Relaxed structures: P63/mmc Ti2AlN(10-10) on P63mc GaN(10-10)

2 cells of Ti2AlN(10-10) on 5 of GaN(10-10), with [1-210] along [1-21-3]; the film is strained by +4.2% and −2.2% in the plane and +0.1% along its normal. The learned potential PET-MAD placed the film on the substrate, for up to three pairs of terminations. DFT then relaxed up to 6 Å on each side of the interface, with the rest of the substrate held and the rest of the film rigid, and the same atoms of each slab alone.

The strained slab of P63/mmc Ti2AlN(10-10) alone (20 Al, 20 N and 40 Ti atoms), relaxed in r2SCAN+rVV10:
80
Lattice="3.1824 5.1828 0 -12.7295 5.1828 0 0 0 26.88" pbc="T T F"
Al -11.306 5.902 6.808
Al -9.714 8.493 6.808
Ti -1.219 0.696 7.588
Ti 0.372 3.287 7.588
Ti -8.663 5.925 7.589
Ti -7.072 8.517 7.589
N -1.438 2.658 8.221
N -8.444 3.963 8.222
N 0.153 5.249 8.221
N -6.853 6.555 8.222
Ti -3.103 1.935 9.153
Ti -1.512 4.527 9.153
Ti -6.78 4.685 9.153
Al -10.511 7.197 9.245
Ti -5.189 7.277 9.153
Al -8.919 9.789 9.245
Ti -0.406 1.989 10.018
Ti -9.477 4.632 10.019
Ti 1.185 4.58 10.018
Ti -7.886 7.223 10.019
Al -4.146 4.606 10.05
Al -2.554 7.197 10.05
N -2.181 1.358 10.869
N -0.59 3.949 10.869
N -7.702 5.263 10.87
N -6.111 7.854 10.87
Ti -7.55 3.327 11.737
Ti -2.333 3.293 11.737
Al -11.306 5.902 11.73
Ti -5.959 5.918 11.737
Ti -0.741 5.885 11.737
Al -9.715 8.494 11.73
Ti -1.203 0.73 12.569
Al -4.941 3.31 12.576
Ti 0.388 3.321 12.569
Ti -8.68 5.892 12.57
Al -3.35 5.902 12.576
Ti -7.089 8.483 12.57
N -1.36 2.664 13.442
N -8.522 3.956 13.442
N 0.231 5.256 13.442
N -6.931 6.547 13.442
Ti -3.119 1.987 14.3
Ti -6.768 4.63 14.299
Ti -1.528 4.578 14.3
Al -10.508 7.206 14.295
Ti -5.176 7.221 14.299
Al -8.917 9.797 14.295
Ti -0.391 2.042 15.148
Ti -9.494 4.577 15.146
Al -4.146 4.607 15.143
Ti 1.2 4.634 15.148
Ti -7.902 7.168 15.146
Al -2.555 7.198 15.143
N -2.127 1.376 16.009
N -0.536 3.967 16.009
N -7.754 5.242 16.008
N -6.163 7.833 16.008
Ti -7.579 3.294 16.847
Ti -2.302 3.321 16.847
Al -11.298 5.912 16.837
Ti -5.988 5.885 16.847
Ti -0.711 5.912 16.847
Al -9.707 8.504 16.837
Al -4.938 3.307 17.629
Al -3.347 5.899 17.629
Ti -1.187 0.789 17.74
Ti 0.405 3.381 17.74
Ti -8.69 5.828 17.738
Ti -7.098 8.419 17.738
N -1.291 2.688 18.646
N -8.585 3.93 18.65
N 0.3 5.279 18.646
N -6.994 6.522 18.65
Ti -3.07 2.041 19.266
Ti -6.804 4.574 19.264
Ti -1.479 4.632 19.266
Ti -5.213 7.166 19.264
Al -4.143 4.606 19.982
Al -2.552 7.197 19.982
